Relaxed structures from a DFT study of SiMe2Cl2 adsorbed on fluorinated monoclinic HfO2(-111), with 18.3 F per nm²

They can include metastable forms and reference structures, such as a clean host or a free molecule. Learned potentials proposed many of the starting structures, and made any amorphous part.

A slab (C2Cl2F48H6Hf36O48Si), relaxed in r2SCAN+rVV10 with the first 48 atoms held:
143
Lattice="11.8704 0 0 -4.9449 11.0328 0 0 0 32" pbc="T T F"
F 9.338 1.95 5.002
F 3.736 5.632 5
F -1.868 9.308 5
F 0.893 5.012 5.549
F 6.496 1.331 5.55
F 7.156 8.689 5.55
F 2.478 2.905 5.79
F 8.741 6.584 5.793
F 3.136 10.257 5.793
F -0.059 2.375 5.91
F 6.208 6.051 5.912
F 0.603 9.726 5.913
F 7.902 3.656 6.112
F 2.297 7.333 6.113
F -3.308 11.009 6.113
F 10.588 0.273 6.436
F 4.982 3.952 6.436
F -0.624 7.63 6.437
O 4.238 0.622 6.831
Hf 9.644 2.478 6.787
O -1.368 4.301 6.831
Hf 4.039 6.155 6.787
O 4.898 7.978 6.832
Hf -1.566 9.832 6.787
Hf 6.326 0.195 7.047
Hf 0.721 3.875 7.045
Hf 6.986 7.552 7.046
Hf 3.796 2.488 7.232
Hf -1.809 6.166 7.234
Hf 4.457 9.844 7.234
F 8.348 0.873 7.5
F 2.743 4.551 7.499
F -2.862 8.229 7.502
Hf 0.484 0.349 7.714
Hf 6.749 4.027 7.713
Hf 1.143 7.705 7.713
F 1.806 2.053 7.871
O 5.873 2.157 7.941
F 8.072 5.729 7.873
O 0.267 5.835 7.941
F 2.467 9.407 7.875
O 6.533 9.512 7.942
O -0.677 2.062 8.205
O 5.588 5.74 8.205
O -0.017 9.419 8.206
O 8.494 3.226 8.455
O 2.889 6.904 8.455
O -2.716 10.583 8.455
O 3.812 2.908 9.18
O -1.796 6.588 9.174
O 4.475 10.271 9.168
O 6.601 0.205 9.48
O 1.002 3.887 9.498
O 7.264 7.559 9.486
O 0.21 0.252 9.817
O 6.474 3.927 9.818
O 0.874 7.601 9.817
Hf 5.504 1.973 10.101
Hf -0.118 5.661 10.11
Hf 6.17 9.326 10.088
O 4.214 0.419 10.277
Hf -0.286 2.32 10.307
O -1.4 4.099 10.267
Hf 5.973 5.992 10.295
O 4.864 7.777 10.253
Hf 0.364 9.665 10.289
O 9.64 1.684 10.549
Hf 8.532 3.469 10.514
O 4.02 5.359 10.536
Hf 2.931 7.151 10.498
O -1.586 9.045 10.513
Hf -2.684 10.828 10.513
Hf 8.35 0.125 10.706
Hf 2.75 3.788 10.727
Hf -2.851 7.487 10.731
O 1.76 1.849 10.993
O 8.029 5.527 10.979
O 2.417 9.204 10.981
O 7.251 1.898 11.335
O -3.969 9.261 11.343
O 1.637 5.579 11.363
O 5.085 10.202 11.63
O 4.436 2.848 11.674
O -1.158 6.565 11.655
O 6.002 6.273 12.336
O 0.373 9.852 12.346
O -0.226 2.63 12.357
O 2.639 0.044 12.59
O 8.887 3.712 12.616
O 3.273 7.389 12.601
O 3.025 10.959 12.839
F 0.138 0.078 12.918
O 2.388 3.594 12.879
F 6.426 3.75 12.912
O -3.259 7.305 12.862
Hf 1.486 1.749 13.103
Hf 7.738 5.447 13.06
F 0.815 7.366 13.145
Hf 2.129 9.111 13.078
F 5.528 1.174 13.3
F 6.135 8.58 13.32
F -0.141 5 13.412
Hf 4.486 3.266 13.631
Hf 2.002 5.575 13.608
Hf 5.082 10.634 13.567
Hf 7.571 1.903 13.712
Hf -1.229 6.985 13.66
Hf -3.711 9.289 13.742
O 4.048 5.155 13.845
O 9.661 1.489 13.88
O -1.654 8.887 13.951
Hf -0.758 10.67 14.026
Hf -1.395 3.336 14.061
Hf 4.851 6.996 14.052
F 3.288 1.772 14.346
F -2.431 5.476 14.381
F 3.897 9.154 14.371
F 0.344 2.152 14.704
F 6.577 5.786 14.677
F 1.013 9.552 14.69
F 8.392 3.321 14.94
F 2.754 6.995 14.905
F -2.976 10.821 14.87
F 5.957 2.776 14.955
F 6.404 10.235 15.01
F 7.496 0.722 15.213
F 1.587 4.609 15.175
F 8 8.134 15.237
F -0.269 6.787 15.305
F 4.443 0.106 15.841
F 5.186 7.488 15.844
F -1.112 3.808 15.862
Cl 3.84 3.801 16.674
H 7.293 4.393 16.826
H 6.287 1.433 17.261
H 6.369 5.733 17.535
C 6.745 4.723 17.707
Si 5.381 3.552 18.104
C 5.832 1.773 18.191
H 4.956 1.155 18.388
H 7.441 4.753 18.549
H 6.548 1.628 19.005
Cl 4.481 4.124 19.856

A slab (C2Cl2F48H6Hf36O48Si), relaxed in r2SCAN+rVV10 with the first 48 atoms held:
143
Lattice="11.8704 0 0 -4.9449 11.0328 0 0 0 32" pbc="T T F"
F 9.338 1.95 5.002
F 3.736 5.632 5
F -1.868 9.308 5
F 0.893 5.012 5.549
F 6.496 1.331 5.55
F 7.156 8.689 5.55
F 2.478 2.905 5.79
F 8.741 6.584 5.793
F 3.136 10.257 5.793
F -0.059 2.375 5.91
F 6.208 6.051 5.912
F 0.603 9.726 5.913
F 7.902 3.656 6.112
F 2.297 7.333 6.113
F -3.308 11.009 6.113
F 10.588 0.273 6.436
F 4.982 3.952 6.436
F -0.624 7.63 6.437
O 4.238 0.622 6.831
Hf 9.644 2.478 6.787
O -1.368 4.301 6.831
Hf 4.039 6.155 6.787
O 4.898 7.978 6.832
Hf -1.566 9.832 6.787
Hf 6.326 0.195 7.047
Hf 0.721 3.875 7.045
Hf 6.986 7.552 7.046
Hf 3.796 2.488 7.232
Hf -1.809 6.166 7.234
Hf 4.457 9.844 7.234
F 8.348 0.873 7.5
F 2.743 4.551 7.499
F -2.862 8.229 7.502
Hf 0.484 0.349 7.714
Hf 6.749 4.027 7.713
Hf 1.143 7.705 7.713
F 1.806 2.053 7.871
O 5.873 2.157 7.941
F 8.072 5.729 7.873
O 0.267 5.835 7.941
F 2.467 9.407 7.875
O 6.533 9.512 7.942
O -0.677 2.062 8.205
O 5.588 5.74 8.205
O -0.017 9.419 8.206
O 8.494 3.226 8.455
O 2.889 6.904 8.455
O -2.716 10.583 8.455
O 3.812 2.917 9.166
O -1.793 6.588 9.181
O 4.473 10.266 9.17
O 6.601 0.201 9.473
O 0.993 3.888 9.48
O 7.268 7.559 9.493
O 0.211 0.246 9.816
O 6.476 3.93 9.814
O 0.87 7.605 9.817
Hf 5.505 1.971 10.085
Hf -0.107 5.654 10.103
Hf 6.163 9.328 10.093
O 4.208 0.42 10.252
Hf -0.294 2.313 10.293
O -1.395 4.098 10.278
Hf 5.978 5.99 10.301
O 4.871 7.776 10.271
Hf 0.366 9.668 10.294
O 9.629 1.685 10.526
Hf 8.527 3.469 10.513
O 4.029 5.363 10.538
Hf 2.927 7.148 10.511
O -1.58 9.039 10.536
Hf -2.678 10.829 10.509
Hf 8.344 0.134 10.711
Hf 2.741 3.806 10.707
Hf -2.858 7.479 10.737
O 1.754 1.856 10.974
O 8.031 5.521 10.992
O 2.423 9.207 10.983
O 7.24 1.902 11.326
O 1.643 5.582 11.339
O -3.962 9.255 11.353
O 4.431 2.854 11.631
O 5.09 10.229 11.632
O -1.173 6.537 11.677
O -0.274 2.538 12.349
O 0.404 9.94 12.342
O 6.016 6.243 12.351
O 2.655 0.076 12.592
O 8.902 3.701 12.608
O 3.296 7.398 12.614
O 2.37 3.612 12.838
F 0.169 0.049 12.942
F 6.427 3.726 12.933
O -3.241 7.279 12.87
F 0.822 7.433 12.917
O 3.025 10.986 12.851
Hf 1.486 1.763 13.078
Hf 7.755 5.427 13.091
Hf 2.147 9.126 13.072
F 5.493 1.222 13.322
F -0.093 4.869 13.305
F 6.123 8.592 13.299
Hf 4.44 3.274 13.57
Hf -1.141 6.962 13.629
Hf 5.093 10.645 13.577
Hf 1.942 5.58 13.721
Hf -3.696 9.254 13.709
Hf 7.521 1.91 13.758
O 4.031 5.151 13.918
O -1.611 8.843 13.873
O 9.604 1.481 13.979
Hf -1.409 3.301 14.032
Hf 4.864 6.982 14.044
Hf -0.761 10.663 14.026
F 3.243 1.82 14.385
F -2.332 5.466 14.357
F 3.889 9.19 14.38
F 0.341 2.13 14.689
F 6.597 5.786 14.695
F 0.977 9.455 14.678
F 8.306 3.394 14.914
F 2.774 7.024 14.925
F -2.892 10.713 14.891
F 5.768 2.871 15.015
F 0.322 6.478 14.96
F 6.395 10.253 15.023
F 7.347 0.753 15.246
F 1.834 4.402 15.217
F 7.901 8.122 15.191
F 4.504 0.121 15.823
F -1.086 3.825 15.822
F 5.18 7.51 15.827
Cl -1.703 7.574 16.782
H 1.758 8.109 16.819
H 0.693 5.178 17.279
H 0.879 9.471 17.542
C 1.244 8.457 17.715
C 0.296 5.526 18.233
Si -0.131 7.314 18.158
H -0.581 4.926 18.474
H 1.966 8.482 18.535
H 1.05 5.367 19.007
Cl -0.948 7.906 19.945

A slab (C2Cl2F48H6Hf36O48Si), relaxed in r2SCAN+rVV10 with the first 48 atoms held:
143
Lattice="11.8704 0 0 -4.9449 11.0328 0 0 0 32" pbc="T T F"
F 9.338 1.95 5.002
F 3.736 5.632 5
F -1.868 9.308 5
F 0.893 5.012 5.549
F 6.496 1.331 5.55
F 7.156 8.689 5.55
F 2.478 2.905 5.79
F 8.741 6.584 5.793
F 3.136 10.257 5.793
F -0.059 2.375 5.91
F 6.208 6.051 5.912
F 0.603 9.726 5.913
F 7.902 3.656 6.112
F 2.297 7.333 6.113
F -3.308 11.009 6.113
F 10.588 0.273 6.436
F 4.982 3.952 6.436
F -0.624 7.63 6.437
O 4.238 0.622 6.831
Hf 9.644 2.478 6.787
O -1.368 4.301 6.831
Hf 4.039 6.155 6.787
O 4.898 7.978 6.832
Hf -1.566 9.832 6.787
Hf 6.326 0.195 7.047
Hf 0.721 3.875 7.045
Hf 6.986 7.552 7.046
Hf 3.796 2.488 7.232
Hf -1.809 6.166 7.234
Hf 4.457 9.844 7.234
F 8.348 0.873 7.5
F 2.743 4.551 7.499
F -2.862 8.229 7.502
Hf 0.484 0.349 7.714
Hf 6.749 4.027 7.713
Hf 1.143 7.705 7.713
F 1.806 2.053 7.871
O 5.873 2.157 7.941
F 8.072 5.729 7.873
O 0.267 5.835 7.941
F 2.467 9.407 7.875
O 6.533 9.512 7.942
O -0.677 2.062 8.205
O 5.588 5.74 8.205
O -0.017 9.419 8.206
O 8.494 3.226 8.455
O 2.889 6.904 8.455
O -2.716 10.583 8.455
O 3.812 2.907 9.175
O -1.796 6.589 9.176
O 4.475 10.27 9.169
O 6.602 0.2 9.477
O 1.001 3.889 9.493
O 7.264 7.56 9.49
O 0.21 0.25 9.817
O 6.474 3.928 9.817
O 0.875 7.602 9.817
Hf 5.509 1.969 10.094
Hf -0.121 5.662 10.11
Hf 6.17 9.327 10.09
O 4.215 0.418 10.273
Hf -0.289 2.319 10.306
O -1.4 4.099 10.264
Hf 5.975 5.992 10.299
O 4.864 7.777 10.259
Hf 0.363 9.663 10.29
O 9.64 1.684 10.549
Hf 8.53 3.47 10.516
O 4.02 5.359 10.537
Hf 2.932 7.151 10.498
O -1.587 9.044 10.513
Hf -2.683 10.828 10.513
Hf 8.349 0.127 10.709
Hf 2.747 3.788 10.714
Hf -2.852 7.486 10.736
O 1.755 1.849 10.989
O 8.027 5.527 10.983
O 2.419 9.203 10.983
O 7.25 1.897 11.329
O -3.967 9.263 11.349
O 1.636 5.58 11.361
O 5.085 10.204 11.633
O 4.436 2.844 11.656
O -1.154 6.565 11.661
O 6.005 6.273 12.339
O 0.369 9.843 12.347
O -0.229 2.631 12.357
O 2.649 0.06 12.591
O 8.899 3.722 12.61
O 3.263 7.38 12.61
O 3.021 10.961 12.841
F 0.139 0.079 12.919
O 2.388 3.593 12.861
F 6.431 3.745 12.904
O -3.258 7.302 12.867
Hf 1.487 1.75 13.101
Hf 7.737 5.443 13.07
Hf 2.125 9.112 13.075
F 0.817 7.362 13.164
F 5.515 1.167 13.289
F 6.13 8.579 13.321
F -0.126 4.999 13.428
Hf 4.482 3.26 13.601
Hf 2.016 5.571 13.596
Hf 5.079 10.633 13.569
Hf 7.556 1.894 13.741
Hf -1.227 6.984 13.666
Hf -3.716 9.284 13.747
O 4.055 5.148 13.828
O 9.652 1.487 13.892
Hf -1.404 3.334 14.049
O -1.657 8.886 13.954
Hf -0.762 10.67 14.038
Hf 4.855 6.99 14.066
F 3.275 1.803 14.374
F -2.427 5.476 14.384
F 3.889 9.153 14.369
F 0.337 2.141 14.701
F 6.573 5.785 14.686
F 1.008 9.552 14.691
F 5.925 2.771 14.943
F 8.381 3.331 14.933
F 2.766 6.968 14.922
F -2.977 10.824 14.867
F 6.406 10.236 15.009
F 7.477 0.709 15.224
F 1.633 4.578 15.171
F 7.997 8.133 15.241
F -0.274 6.783 15.321
F 4.429 0.106 15.85
F -1.091 3.818 15.849
F 5.197 7.523 15.84
Cl 4.196 4.039 16.783
H 0.951 2.818 16.963
H 1.259 5.907 17.227
H 2.108 1.745 17.788
C 1.526 2.664 17.875
C 1.85 5.778 18.134
Si 2.624 4.108 18.186
H 2.61 6.559 18.178
H 0.827 2.551 18.706
H 1.19 5.894 18.997
Cl 3.576 3.866 19.99

A slab (C2Cl2F48H6Hf36O48Si), relaxed in r2SCAN+rVV10 with the first 48 atoms held:
143
Lattice="11.8704 0 0 -4.9449 11.0328 0 0 0 32" pbc="T T F"
F 9.338 1.95 5.002
F 3.736 5.632 5
F -1.868 9.308 5
F 0.893 5.012 5.549
F 6.496 1.331 5.55
F 7.156 8.689 5.55
F 2.478 2.905 5.79
F 8.741 6.584 5.793
F 3.136 10.257 5.793
F -0.059 2.375 5.91
F 6.208 6.051 5.912
F 0.603 9.726 5.913
F 7.902 3.656 6.112
F 2.297 7.333 6.113
F -3.308 11.009 6.113
F 10.588 0.273 6.436
F 4.982 3.952 6.436
F -0.624 7.63 6.437
O 4.238 0.622 6.831
Hf 9.644 2.478 6.787
O -1.368 4.301 6.831
Hf 4.039 6.155 6.787
O 4.898 7.978 6.832
Hf -1.566 9.832 6.787
Hf 6.326 0.195 7.047
Hf 0.721 3.875 7.045
Hf 6.986 7.552 7.046
Hf 3.796 2.488 7.232
Hf -1.809 6.166 7.234
Hf 4.457 9.844 7.234
F 8.348 0.873 7.5
F 2.743 4.551 7.499
F -2.862 8.229 7.502
Hf 0.484 0.349 7.714
Hf 6.749 4.027 7.713
Hf 1.143 7.705 7.713
F 1.806 2.053 7.871
O 5.873 2.157 7.941
F 8.072 5.729 7.873
O 0.267 5.835 7.941
F 2.467 9.407 7.875
O 6.533 9.512 7.942
O -0.677 2.062 8.205
O 5.588 5.74 8.205
O -0.017 9.419 8.206
O 8.494 3.226 8.455
O 2.889 6.904 8.455
O -2.716 10.583 8.455
O 3.812 2.908 9.175
O -1.796 6.589 9.176
O 4.475 10.271 9.169
O 6.602 0.201 9.478
O 1.001 3.889 9.493
O 7.264 7.561 9.49
O 0.21 0.251 9.817
O 6.474 3.928 9.817
O 0.874 7.602 9.817
Hf 5.509 1.969 10.094
Hf -0.121 5.662 10.109
Hf 6.17 9.327 10.09
O 4.215 0.418 10.272
Hf -0.289 2.319 10.306
O -1.4 4.099 10.264
Hf 5.974 5.992 10.299
O 4.864 7.777 10.258
Hf 0.363 9.663 10.29
O 9.64 1.684 10.549
Hf 8.53 3.47 10.516
O 4.019 5.359 10.537
Hf 2.932 7.151 10.498
O -1.587 9.044 10.513
Hf -2.683 10.829 10.514
Hf 8.349 0.127 10.709
Hf 2.746 3.788 10.714
Hf -2.852 7.486 10.736
O 1.755 1.85 10.989
O 8.027 5.527 10.982
O 2.419 9.204 10.983
O 7.25 1.897 11.329
O -3.967 9.263 11.349
O 1.636 5.58 11.36
O 5.085 10.205 11.633
O 4.436 2.845 11.656
O -1.155 6.565 11.66
O 6.005 6.273 12.339
O 0.37 9.845 12.346
O -0.23 2.631 12.358
O 2.649 0.06 12.591
O 8.899 3.722 12.609
O 3.264 7.379 12.609
O 3.021 10.961 12.842
F 0.138 0.08 12.919
O 2.388 3.594 12.862
F 6.431 3.745 12.905
O -3.258 7.302 12.866
Hf 1.486 1.751 13.103
Hf 7.737 5.443 13.07
Hf 2.126 9.112 13.076
F 0.817 7.362 13.162
F 5.515 1.168 13.289
F 6.131 8.579 13.321
F -0.126 5 13.427
Hf 4.482 3.262 13.601
Hf 2.015 5.573 13.595
Hf 5.079 10.634 13.569
Hf 7.555 1.895 13.742
Hf -1.228 6.985 13.665
Hf -3.715 9.286 13.745
O 4.055 5.149 13.831
O 9.651 1.488 13.894
Hf -1.404 3.335 14.049
O -1.657 8.887 13.951
Hf -0.761 10.671 14.037
Hf 4.856 6.991 14.066
F 3.277 1.803 14.372
F -2.427 5.477 14.383
F 3.89 9.153 14.369
F 0.34 2.148 14.704
F 6.575 5.788 14.686
F 1.009 9.551 14.691
F 5.922 2.773 14.944
F 8.378 3.333 14.932
F 2.764 6.975 14.919
F -2.977 10.824 14.867
F 6.405 10.236 15.01
F 7.475 0.711 15.225
F 1.631 4.587 15.173
F 7.997 8.135 15.24
F -0.276 6.787 15.32
F 4.431 0.106 15.848
F -1.096 3.821 15.85
F 5.192 7.519 15.843
Cl 4.189 4.02 16.788
H 0.911 2.951 17.033
H 1.329 6.046 17.178
H 1.996 1.881 17.956
C 1.463 2.834 17.965
C 1.939 5.936 18.074
H 2.737 6.68 18.057
Si 2.634 4.235 18.195
H 0.745 2.819 18.788
H 1.31 6.129 18.947
Cl 3.593 4.032 20.001
